Relaxed structures from a DFT study of a vacancy of Ge next to a vacancy of Si in SiGe (F-43m)

They can include metastable forms and reference structures, such as a clean host or a free molecule. Learned potentials proposed many of the starting structures, and made any amorphous part.

A periodic cell (127 Ge and 127 Si atoms, charge -2), relaxed in HSE06:
254
Lattice="-11.1025 11.1025 11.1025 11.1025 -11.1025 11.1025 11.1025 11.1025 -11.1025" pbc="T T T"
Si 6.941 9.71 -6.936
Si 12.486 9.71 -6.937
Ge 13.874 5.552 -5.548
Ge 11.096 8.317 -5.549
Ge 8.332 11.1 -5.545
Ge 5.552 13.883 -5.55
Si 15.267 4.171 -4.156
Si 6.937 6.922 -4.17
Si 12.492 6.943 -4.154
Si 4.165 9.71 -4.165
Si 9.724 9.714 -4.151
Si 6.943 12.492 -4.16
Ge 13.874 2.778 -2.774
Ge 5.539 5.528 -2.799
Ge 11.096 5.548 -2.779
Ge 8.326 8.318 -2.779
Ge 5.552 11.102 -2.776
Ge 2.773 13.882 -2.774
Si 15.264 1.389 -1.388
Si 1.391 4.16 -1.392
Si 6.937 4.157 -1.404
Si 12.492 4.173 -1.383
Si 4.165 6.928 -1.398
Si 9.722 6.943 -1.383
Si 1.386 9.713 -1.388
Si 6.942 9.712 -1.388
Si 4.162 12.491 -1.388
Ge 0 2.777 -0.001
Ge 5.549 2.772 -0.01
Ge 11.096 2.777 -0.01
Ge 16.651 2.779 0.002
Ge 8.326 5.548 -0.008
Ge 2.774 5.55 -0.001
Ge 13.88 5.569 0.008
Ge -0.003 8.328 0.001
Ge 5.55 8.322 -0.005
Ge 11.115 8.334 0.007
Ge 2.771 11.105 0.002
Ge 8.334 11.1 0.001
Ge 5.553 13.884 -0.005
Ge 2.774 16.66 -0.01
Si 1.389 1.385 1.384
Si 6.941 1.39 1.383
Si 12.486 1.39 1.384
Si 18.042 1.389 1.387
Si -1.388 4.164 1.387
Si 4.165 4.161 1.384
Si 9.724 4.176 1.387
Si 15.268 4.173 1.392
Si 1.386 6.939 1.387
Si 6.942 6.938 1.386
Si 12.528 6.985 1.406
Si 4.162 9.713 1.387
Si 9.728 9.723 1.397
Si 1.377 12.488 1.392
Si 6.943 12.493 1.386
Si 4.161 15.269 1.384
Si 1.375 18.032 1.387
Si -1.388 20.813 1.386
Ge 0 -0.001 2.775
Ge 5.551 0 2.774
Ge 11.102 -0.001 2.775
Ge 16.653 -0.002 2.776
Ge -2.778 2.779 2.778
Ge 2.772 2.779 2.775
Ge 8.332 2.781 2.774
Ge 13.876 2.78 2.774
Ge -0.015 5.566 2.778
Ge 5.552 5.551 2.775
Ge 11.122 5.574 2.772
Ge 2.771 8.329 2.778
Ge 8.334 8.328 2.774
Ge -0.02 11.102 2.776
Ge 5.552 11.102 2.776
Ge 2.771 13.88 2.774
Ge -0.023 16.634 2.772
Ge 2.769 19.424 2.774
Si 4.162 -4.164 4.165
Si 6.94 -1.389 4.164
Si 12.492 -1.392 4.161
Si -1.388 1.389 4.165
Si 4.161 1.389 4.165
Si 9.714 1.389 4.165
Si 15.264 1.389 4.165
Si 1.38 4.171 4.162
Si 6.943 4.167 4.166
Si 12.491 4.171 4.166
Si 4.162 6.939 4.165
Si -1.417 6.967 4.153
Si 9.732 6.954 4.167
Si 1.377 9.719 4.161
Si 6.943 9.712 4.166
Si -1.419 12.488 4.161
Si 4.162 12.492 4.165
Si 1.38 15.264 4.166
Si -1.403 18.023 4.167
Ge 16.651 -2.786 5.547
Ge -2.784 5.569 5.549
Ge 13.886 5.565 5.543
Ge -0.018 8.335 5.55
Ge 11.141 8.358 5.533
Ge -2.861 11.087 5.48
Ge 8.336 11.104 5.547
Ge -0.014 13.87 5.543
Ge -2.807 16.614 5.533
Ge 8.328 -5.552 5.553
Ge 5.548 -2.774 5.555
Ge 11.103 -2.777 5.553
Ge 2.774 -0.002 5.556
Ge 8.324 0.002 5.555
Ge 13.874 -0.001 5.555
Ge -0.002 2.778 5.555
Ge 5.552 2.777 5.556
Ge 11.101 2.779 5.554
Ge 2.772 5.552 5.555
Ge 8.336 5.558 5.553
Ge 5.553 8.322 5.557
Ge 2.771 11.101 5.553
Ge 5.552 13.881 5.555
Si 6.94 -4.164 6.94
Si 12.494 -4.168 6.936
Si 4.165 -1.384 6.949
Si 9.714 -1.389 6.94
Si 1.389 1.39 6.947
Si 6.934 1.385 6.949
Si 12.482 1.387 6.947
Si -1.393 4.173 6.937
Si 4.161 4.162 6.947
Si 9.71 4.162 6.949
Si 15.263 4.171 6.938
Si 1.378 6.943 6.937
Si -4.182 6.985 6.901
Si 12.496 6.95 6.933
Si -1.434 9.733 6.901
Si 4.161 9.71 6.943
Si 9.731 9.716 6.933
Si -4.226 12.504 6.865
Si 1.38 12.493 6.938
Si 6.943 12.488 6.937
Si -1.399 15.259 6.933
Si 6.94 6.929 6.952
Ge 8.328 -8.326 8.326
Ge 11.102 -5.552 8.327
Ge 5.548 -5.537 8.342
Ge 2.777 -2.768 8.345
Ge 8.325 -2.774 8.329
Ge 13.876 -2.777 8.326
Ge 0.019 -0.004 8.35
Ge 5.551 0 8.347
Ge 11.088 0.002 8.342
Ge -2.766 2.777 8.334
Ge 2.784 2.767 8.341
Ge 8.318 2.774 8.345
Ge 0.003 5.548 8.333
Ge 5.554 5.531 8.35
Ge -5.548 5.574 8.307
Ge 11.105 5.557 8.324
Ge -2.783 8.334 8.314
Ge 2.773 8.317 8.334
Ge 8.335 8.327 8.324
Ge -5.554 11.105 8.298
Ge -0.023 11.099 8.307
Ge 5.552 11.101 8.327
Ge -2.807 13.86 8.288
Si 6.94 -6.938 9.715
Si 9.716 -4.166 9.713
Si 4.174 -4.135 9.743
Si 6.945 -1.395 9.727
Si -1.37 1.391 9.73
Si 4.165 1.385 9.746
Si 9.686 1.377 9.743
Si -4.163 4.176 9.705
Si 1.394 4.157 9.726
Si 12.48 4.162 9.719
Si -1.393 6.943 9.707
Si 4.16 6.921 9.73
Si 9.71 6.931 9.719
Si -6.943 6.954 9.697
Si -4.172 9.723 9.701
Si 1.375 9.714 9.705
Si 6.941 9.711 9.714
Si -6.939 12.49 9.695
Si -1.403 12.494 9.697
Si 1.426 -1.369 9.761
Si 6.92 4.125 9.761
Ge 8.325 -5.549 11.104
Ge 0.039 2.757 11.133
Ge 11.084 2.774 11.111
Ge -2.768 5.548 11.103
Ge 2.793 5.512 11.134
Ge 8.319 5.538 11.11
Ge -5.55 8.328 11.095
Ge 0.003 8.318 11.103
Ge 5.553 8.319 11.104
Ge 11.106 8.327 11.094
Ge -8.323 11.104 11.093
Ge -2.777 11.1 11.095
Ge 2.769 11.1 11.097
Ge 8.331 11.103 11.098
Ge 5.541 -2.726 11.152
Ge 2.847 -0.015 11.187
Ge 8.278 0.009 11.152
Ge 5.566 2.705 11.186
Si 6.946 -4.151 12.483
Si 9.702 -1.395 12.484
Si 9.668 4.125 12.509
Si -1.372 4.157 12.492
Si -4.162 6.938 12.487
Si 1.394 6.922 12.492
Si 6.93 6.925 12.499
Si -6.942 9.712 12.486
Si -1.388 9.712 12.487
Si 4.16 9.71 12.488
Si 1.461 1.402 12.552
Si 4.149 4.089 12.552
Si 4.383 -1.224 12.656
Si 6.776 1.17 12.653
Ge 5.551 -5.531 13.878
Ge 2.847 -2.692 13.863
Ge 8.277 -2.727 13.888
Ge 0.029 0.002 13.88
Ge 8.243 2.705 13.863
Ge -2.766 2.772 13.88
Ge 0.023 5.528 13.89
Ge 5.549 5.522 13.88
Ge -5.551 5.551 13.877
Ge -2.771 8.322 13.879
Ge 2.779 8.317 13.88
Ge 8.325 8.319 13.876
Ge 2.922 2.628 14.064
Si 6.774 -1.224 15.046
Si 6.934 -6.929 15.264
Si 4.165 -4.133 15.264
Si 1.461 -1.326 15.28
Si -1.369 1.388 15.266
Si 1.433 4.117 15.252
Si 6.877 4.089 15.28
Si -4.16 4.161 15.264
Si -1.378 6.928 15.264
Si 4.163 6.919 15.266
Ge 2.922 0.185 16.507
Ge 5.365 2.628 16.507
Ge 5.566 -2.692 16.583
Ge 0.014 2.781 16.659
Ge 2.77 5.536 16.659
Si 4.149 -1.326 17.968
Si 1.433 1.374 17.996
Si 4.177 4.117 17.996
Si -1.384 4.16 18.038
Ge 2.793 -2.745 19.39
Ge 0.023 0.011 19.406
Ge 2.77 2.781 19.415
Si 1.394 -1.387 20.801
Si -1.378 1.386 20.807

A periodic cell (127 Ge and 127 Si atoms, charge -3, net moment 1 μB), relaxed in r2SCAN:
254
Lattice="-11.0935 11.0935 11.0935 11.0935 -11.0935 11.0935 11.0935 11.0935 -11.0935" pbc="T T T"
Si 9.706 9.708 -9.706
Ge 8.321 8.316 -8.318
Si 9.713 6.934 -6.925
Ge 13.866 5.555 -5.529
Ge 11.104 8.316 -5.53
Ge 8.321 11.097 -5.547
Si 9.712 4.164 -4.156
Si 6.933 6.932 -4.162
Si 9.713 9.712 -4.154
Si 6.931 12.498 -4.174
Si 15.264 4.187 -4.132
Si 12.507 6.951 -4.121
Ge 13.866 2.79 -2.765
Ge 5.542 5.543 -2.777
Ge 11.099 5.552 -2.768
Ge 8.319 8.319 -2.776
Ge 5.547 11.102 -2.781
Si 9.712 1.394 -1.387
Si 15.256 1.4 -1.38
Si 6.933 4.158 -1.388
Si 12.505 4.197 -1.368
Si 4.159 6.934 -1.387
Si 9.708 6.939 -1.381
Si 6.935 9.712 -1.389
Si 4.157 12.487 -1.394
Si 4.156 18.027 -1.396
Ge 2.768 0.002 -0.003
Ge 13.868 0.006 0.003
Ge 19.413 0.006 0.001
Ge 5.544 2.769 -0.003
Ge 11.102 2.789 -0.004
Ge 16.639 2.8 0.002
Ge 2.769 5.546 0
Ge 8.319 5.544 -0.002
Ge 13.912 5.624 -0.023
Ge 5.546 8.322 0.002
Ge 11.107 8.313 -0.005
Ge 2.769 11.096 -0.003
Ge 8.327 11.091 0.002
Ge 5.546 13.871 -0.003
Ge 2.769 16.64 -0.004
Si 4.159 -1.384 1.388
Si 9.706 -1.386 1.388
Si 15.252 -1.386 1.39
Si 1.378 1.394 1.385
Si 6.932 1.384 1.389
Si 12.481 1.398 1.391
Si 18.023 1.401 1.383
Si 4.158 4.157 1.387
Si 9.71 4.164 1.391
Si 15.252 4.205 1.379
Si 1.378 6.935 1.383
Si 6.935 6.931 1.391
Si 12.525 6.978 1.404
Si 4.158 9.709 1.389
Si 9.724 9.705 1.385
Si 1.38 12.48 1.389
Si 6.936 12.481 1.384
Si -1.386 15.247 1.395
Si 4.159 15.257 1.388
Si 1.39 18.031 1.39
Ge 2.775 -2.769 2.78
Ge 8.319 -2.772 2.779
Ge 13.861 -2.776 2.776
Ge -0.002 0.004 2.779
Ge 5.546 -0.001 2.78
Ge 11.091 0.005 2.777
Ge 16.64 0.007 2.772
Ge 2.771 2.772 2.779
Ge 8.32 2.772 2.776
Ge 13.876 2.795 2.763
Ge 5.547 5.539 2.781
Ge -0.018 5.556 2.773
Ge 11.112 5.564 2.751
Ge 2.769 8.316 2.776
Ge 8.327 8.322 2.771
Ge -0.009 11.089 2.769
Ge 5.546 11.097 2.777
Ge 2.77 13.869 2.775
Ge 0.003 16.641 2.773
Si -1.432 6.959 4.121
Si 4.162 -4.153 4.174
Si 9.708 -4.165 4.163
Si 1.388 -1.382 4.172
Si 6.929 -1.39 4.175
Si 12.472 -1.388 4.167
Si 18.026 -1.384 4.158
Si -1.394 1.4 4.158
Si 4.157 1.383 4.173
Si 9.699 1.385 4.173
Si 15.251 1.399 4.156
Si 6.931 4.146 4.178
Si 1.376 4.164 4.158
Si 12.484 4.177 4.152
Si 4.157 6.926 4.167
Si 9.72 6.933 4.155
Si 1.38 9.707 4.16
Si 6.935 9.704 4.161
Si -1.392 12.479 4.159
Si 4.16 12.486 4.167
Si 9.709 12.475 4.155
Si -4.157 15.235 4.157
Si 1.39 15.26 4.169
Ge 16.637 -2.776 5.543
Ge 13.865 0.006 5.545
Ge 11.097 2.782 5.544
Ge 16.644 2.805 5.521
Ge 8.325 5.547 5.546
Ge -2.784 5.559 5.528
Ge 13.893 5.598 5.486
Ge -0.02 8.315 5.531
Ge 5.547 8.317 5.55
Ge 11.12 8.337 5.515
Ge -2.787 11.073 5.52
Ge 2.77 11.094 5.549
Ge 8.32 11.096 5.549
Ge -0.002 13.865 5.545
Ge -2.776 16.633 5.543
Ge 8.315 -5.542 5.556
Ge 5.546 -2.772 5.574
Ge 11.078 -2.771 5.563
Ge 2.784 -0.011 5.569
Ge 8.31 -0.002 5.572
Ge 5.551 2.748 5.578
Ge 0.004 2.77 5.556
Ge 2.773 5.53 5.559
Ge 5.541 13.88 5.561
Si 12.481 -4.166 6.929
Si 15.252 -1.385 6.931
Si 12.47 1.385 6.937
Si 9.699 4.15 6.94
Si -1.395 4.167 6.922
Si 15.246 4.185 6.903
Si 1.376 6.93 6.926
Si 6.932 6.925 6.938
Si 12.487 6.936 6.908
Si -4.178 6.953 6.902
Si -1.389 9.714 6.925
Si 4.159 9.707 6.937
Si 9.717 9.702 6.92
Si -4.157 12.476 6.914
Si 1.39 12.488 6.94
Si 6.933 12.484 6.936
Si 6.936 -4.165 6.96
Si 4.16 -1.395 6.98
Si 9.676 -1.401 6.968
Si 6.907 1.337 6.996
Si 1.392 1.378 6.951
Si 4.153 4.13 6.959
Ge 8.316 -8.312 8.324
Ge 11.093 -5.547 8.32
Ge 13.863 -2.772 8.319
Ge 0.022 -0.022 8.341
Ge 11.076 0 8.33
Ge -2.768 2.772 8.32
Ge 8.311 2.756 8.333
Ge 13.867 2.786 8.304
Ge 0.004 5.534 8.322
Ge 5.548 5.531 8.327
Ge 11.098 5.548 8.308
Ge -5.545 5.555 8.304
Ge -2.777 8.318 8.305
Ge 2.768 8.315 8.319
Ge 8.324 8.321 8.316
Ge -5.549 11.088 8.302
Ge 0.001 11.092 8.319
Ge 5.544 11.098 8.325
Ge -2.777 13.862 8.313
Ge 5.518 -5.494 8.375
Ge 2.822 -2.798 8.4
Ge 8.266 -2.757 8.386
Ge 5.563 -0.09 8.435
Ge 2.8 2.713 8.371
Si 6.936 -6.909 9.701
Si 12.481 -6.939 9.7
Si 9.698 -4.167 9.699
Si 12.471 -1.39 9.709
Si -1.373 1.382 9.707
Si 9.665 1.351 9.732
Si 1.393 4.135 9.71
Si 6.917 4.132 9.725
Si -4.162 4.165 9.698
Si 12.47 4.154 9.704
Si -1.389 6.931 9.699
Si 4.156 6.924 9.707
Si 9.705 6.927 9.705
Si -4.161 9.707 9.697
Si 1.389 9.709 9.71
Si 6.934 9.707 9.707
Si 12.481 9.703 9.698
Si -6.932 12.474 9.697
Si 1.434 -1.373 9.755
Si 4.136 1.273 9.808
Si 4.352 -3.995 9.877
Si 6.777 -1.619 9.925
Ge 11.078 -8.304 11.095
Ge 8.265 -5.481 11.108
Ge 11.076 -2.772 11.096
Ge 8.243 -0.052 11.095
Ge 0.027 2.741 11.111
Ge 5.551 2.72 11.115
Ge 11.076 2.76 11.089
Ge -2.769 5.542 11.094
Ge 2.777 5.53 11.098
Ge 8.318 5.533 11.092
Ge -5.548 8.32 11.09
Ge -0.001 8.318 11.092
Ge 5.545 8.316 11.094
Ge 11.093 8.319 11.091
Ge -2.773 11.095 11.089
Ge 2.905 -0.23 11.303
Si 6.772 -3.943 12.242
Si 9.675 -6.899 12.465
Si 9.682 -1.384 12.483
Si 1.442 1.318 12.458
Si 6.89 1.317 12.542
Si -1.376 4.146 12.476
Si 4.16 4.128 12.48
Si -4.159 6.934 12.481
Si 1.386 6.925 12.477
Si 6.933 6.924 12.481
Ge 2.904 -2.564 13.629
Ge 5.362 -0.199 13.657
Ge 5.561 -5.432 13.776
Ge 8.239 -2.771 13.809
Ge 8.311 2.751 13.848
Ge 8.309 -8.295 13.864
Ge 0.012 0.004 13.873
Ge 2.784 2.732 13.873
Ge -2.774 2.775 13.87
Ge 0.003 5.538 13.87
Ge 5.545 5.529 13.862
Ge -5.55 5.552 13.873
Si 4.131 -4.058 15.137
Si 6.905 -6.87 15.203
Si 1.443 -1.414 15.184
Si 6.883 -1.323 15.175
Si 4.229 1.314 15.18
Si 1.399 4.14 15.241
Si 4.161 6.925 15.248
Si -4.16 4.162 15.258
Ge 5.548 -2.752 16.582
Ge 2.784 0.005 16.596
Ge 5.53 2.747 16.614
Ge 0.001 2.77 16.637
Ge 2.773 5.537 16.636
Si 4.16 -1.387 17.994
Si 1.4 1.374 18.005
Si 4.168 4.149 18.016
Si -1.383 4.157 18.024
Ge 2.778 -2.769 19.396
Ge 0.004 0.003 19.404
Ge 2.773 2.768 19.404
Si -1.385 1.389 20.794

A periodic cell (127 Ge and 127 Si atoms, charge -3, net moment 3 μB), relaxed in r2SCAN:
254
Lattice="-11.0935 11.0935 11.0935 11.0935 -11.0935 11.0935 11.0935 11.0935 -11.0935" pbc="T T T"
Si 9.707 9.708 -9.706
Si 9.712 6.934 -6.926
Ge 8.319 11.098 -5.55
Ge 13.866 5.556 -5.527
Ge 11.102 8.317 -5.53
Si 9.711 4.164 -4.157
Si 6.931 6.931 -4.165
Si 9.707 9.712 -4.157
Si 6.929 12.501 -4.178
Si 15.264 4.189 -4.13
Si 12.504 6.952 -4.12
Ge 13.866 2.792 -2.764
Ge 5.542 5.541 -2.779
Ge 11.097 5.552 -2.768
Ge 8.316 8.318 -2.778
Ge 5.547 11.104 -2.784
Ge 11.108 11.071 -2.754
Si 9.712 1.393 -1.386
Si 15.255 1.402 -1.379
Si 1.391 4.153 -1.393
Si 6.931 4.155 -1.39
Si 12.503 4.198 -1.368
Si 4.16 6.932 -1.388
Si 9.701 6.936 -1.384
Si 6.932 9.712 -1.391
Si 4.157 12.491 -1.397
Ge 13.867 0.007 0.003
Ge 19.413 0.007 0.001
Ge 5.543 2.766 -0.002
Ge 11.101 2.789 -0.003
Ge 16.639 2.802 0.001
Ge 2.772 5.545 0.001
Ge 8.315 5.542 -0.002
Ge 13.91 5.625 -0.025
Ge 5.546 8.321 0
Ge 11.098 8.311 -0.008
Ge 2.772 11.098 -0.004
Ge 8.323 11.091 0.001
Ge 5.546 13.872 -0.004
Ge 2.772 16.643 -0.005
Si 4.158 -1.385 1.388
Si 9.706 -1.386 1.389
Si 15.251 -1.385 1.388
Si 1.381 1.392 1.385
Si 6.93 1.381 1.39
Si 12.481 1.4 1.392
Si 18.023 1.402 1.381
Si 4.158 4.155 1.389
Si 9.706 4.162 1.392
Si 15.253 4.209 1.376
Si 1.381 6.935 1.384
Si 6.932 6.928 1.391
Si 12.515 6.974 1.398
Si 4.158 9.709 1.389
Si 9.718 9.704 1.384
Si 1.385 12.483 1.389
Si 6.933 12.482 1.384
Si -1.387 15.246 1.393
Si 4.16 15.259 1.388
Si 1.389 18.031 1.389
Ge 2.774 -2.77 2.781
Ge 8.319 -2.772 2.781
Ge -0.001 0.004 2.779
Ge 5.545 -0.004 2.782
Ge 11.092 0.006 2.778
Ge 16.639 0.009 2.77
Ge 2.772 2.77 2.782
Ge 8.318 2.769 2.777
Ge 13.877 2.8 2.762
Ge 5.547 5.536 2.784
Ge -0.013 5.555 2.774
Ge 11.106 5.564 2.751
Ge 2.771 8.316 2.778
Ge 8.323 8.321 2.771
Ge -0.002 11.091 2.771
Ge 5.545 11.097 2.777
Ge 2.773 13.872 2.776
Ge 0.002 16.641 2.773
Ge -2.773 19.41 2.774
Si -1.422 6.959 4.124
Si 4.162 -4.152 4.176
Si 9.709 -4.165 4.164
Si 1.388 -1.382 4.174
Si 6.929 -1.392 4.176
Si 12.474 -1.388 4.166
Si 18.024 -1.384 4.155
Si -1.394 1.401 4.157
Si 4.157 1.38 4.176
Si 9.699 1.383 4.174
Si 15.251 1.403 4.153
Si 6.929 4.141 4.18
Si 1.378 4.162 4.161
Si 12.482 4.18 4.152
Si 4.157 6.923 4.17
Si 9.715 6.932 4.156
Si 1.385 9.709 4.163
Si 6.933 9.703 4.161
Si -1.389 12.48 4.16
Si 4.162 12.488 4.168
Si 9.703 12.477 4.157
Si -4.156 15.234 4.155
Si 1.391 15.262 4.17
Ge 16.637 -2.775 5.54
Ge 13.865 0.008 5.544
Ge 11.098 2.783 5.542
Ge 16.645 2.81 5.515
Ge 8.324 5.544 5.547
Ge -2.78 5.559 5.525
Ge 13.892 5.606 5.48
Ge -0.013 8.315 5.535
Ge 11.113 8.336 5.518
Ge -2.785 11.073 5.519
Ge 8.316 11.096 5.55
Ge 0 13.866 5.546
Ge -2.776 16.633 5.541
Ge 8.316 -5.541 5.558
Ge 5.546 -2.773 5.576
Ge 11.083 -2.771 5.561
Ge 2.784 -0.012 5.575
Ge 8.311 -0.004 5.573
Ge 5.551 2.742 5.583
Ge 0.004 2.769 5.557
Ge 2.774 5.527 5.564
Ge 5.546 8.316 5.552
Ge 2.773 11.096 5.552
Ge 5.541 13.882 5.563
Si 12.485 -4.166 6.928
Si 15.252 -1.384 6.929
Si 12.472 1.388 6.936
Si 9.699 4.149 6.941
Si -1.395 4.168 6.922
Si 15.246 4.192 6.898
Si 1.379 6.93 6.93
Si 6.931 6.923 6.939
Si 12.486 6.938 6.908
Si -4.177 6.953 6.898
Si -1.388 9.713 6.924
Si 4.16 9.707 6.939
Si 9.713 9.703 6.922
Si -4.156 12.475 6.913
Si 1.391 12.49 6.942
Si 6.933 12.485 6.937
Si 6.937 -4.165 6.962
Si 4.161 -1.398 6.985
Si 9.683 -1.401 6.965
Si 6.907 1.329 7.001
Si 1.39 1.378 6.955
Si 4.152 4.125 6.965
Ge 8.316 -8.311 8.325
Ge 11.099 -5.549 8.318
Ge 13.865 -2.772 8.319
Ge 11.081 0.001 8.328
Ge -2.769 2.774 8.317
Ge 8.314 2.753 8.332
Ge 13.868 2.791 8.301
Ge 0.004 5.533 8.322
Ge 5.548 5.529 8.33
Ge 11.098 5.549 8.307
Ge -5.546 5.557 8.301
Ge -2.777 8.317 8.304
Ge 2.771 8.315 8.322
Ge 8.322 8.32 8.317
Ge -5.548 11.087 8.301
Ge 0.001 11.093 8.319
Ge 5.543 11.1 8.327
Ge -2.776 13.861 8.312
Ge 5.516 -5.49 8.378
Ge 2.821 -2.801 8.402
Ge 8.28 -2.762 8.38
Ge 5.568 -0.102 8.444
Ge 2.799 2.708 8.38
Si 6.937 -6.907 9.701
Si 9.708 -4.169 9.697
Si 12.475 -1.389 9.709
Si -1.378 1.382 9.706
Si 9.674 1.353 9.732
Si 1.392 4.135 9.712
Si 6.917 4.127 9.725
Si -4.162 4.166 9.696
Si 12.474 4.158 9.703
Si -6.936 6.937 9.696
Si -1.389 6.931 9.699
Si 4.157 6.923 9.71
Si 9.705 6.926 9.704
Si -4.16 9.707 9.696
Si 1.388 9.709 9.71
Si 6.934 9.707 9.708
Si 12.48 9.703 9.698
Si -6.932 12.472 9.697
Si 1.424 -1.377 9.75
Si 4.133 1.264 9.817
Si 4.349 -3.991 9.882
Si 6.808 -1.621 9.925
Ge 11.082 -8.306 11.096
Ge 8.279 -5.489 11.103
Ge 11.081 -2.771 11.096
Ge 8.258 -0.048 11.097
Ge 0.019 2.745 11.11
Ge 5.55 2.715 11.118
Ge 11.082 2.763 11.089
Ge -2.771 5.544 11.093
Ge 2.777 5.529 11.099
Ge 8.318 5.531 11.091
Ge -5.547 8.321 11.09
Ge -0.002 8.317 11.092
Ge 5.546 8.316 11.095
Ge 11.092 8.319 11.09
Ge -8.324 11.094 11.09
Ge -2.773 11.093 11.09
Ge 2.875 -0.225 11.306
Si 6.803 -3.944 12.239
Si 9.683 -6.902 12.465
Si 9.691 -1.381 12.485
Si 1.427 1.325 12.463
Si 6.891 1.312 12.541
Si -1.38 4.149 12.477
Si 4.16 4.126 12.481
Si -4.16 6.935 12.481
Si 1.386 6.925 12.477
Si 6.934 6.923 12.48
Ge 2.874 -2.561 13.635
Ge 5.363 -0.2 13.66
Ge 5.566 -5.424 13.764
Ge 8.254 -2.77 13.814
Ge 8.311 2.749 13.848
Ge 8.311 -8.295 13.862
Ge 0.001 0.005 13.874
Ge 2.782 2.732 13.873
Ge -2.778 2.776 13.87
Ge 0.002 5.538 13.87
Ge 5.545 5.528 13.861
Ge -5.55 5.554 13.874
Ge 2.769 8.317 13.867
Si 4.131 -4.049 15.128
Si 6.907 -6.866 15.195
Si 1.428 -1.407 15.191
Si 6.887 -1.325 15.174
Si 4.227 1.313 15.179
Si 1.398 4.139 15.241
Si 4.162 6.924 15.246
Si -4.161 4.164 15.259
Ge 5.549 -2.749 16.579
Ge 2.782 0.005 16.597
Ge 5.531 2.745 16.611
Ge 0 2.77 16.637
Ge 2.774 5.537 16.634
Si 4.16 -1.386 17.992
Si 1.399 1.374 18.005
Si 4.168 4.146 18.013
Si -1.382 4.157 18.024
Ge 2.778 -2.768 19.395
Ge 0.002 0.003 19.404
Ge 2.774 2.766 19.403
Si -1.384 1.39 20.795
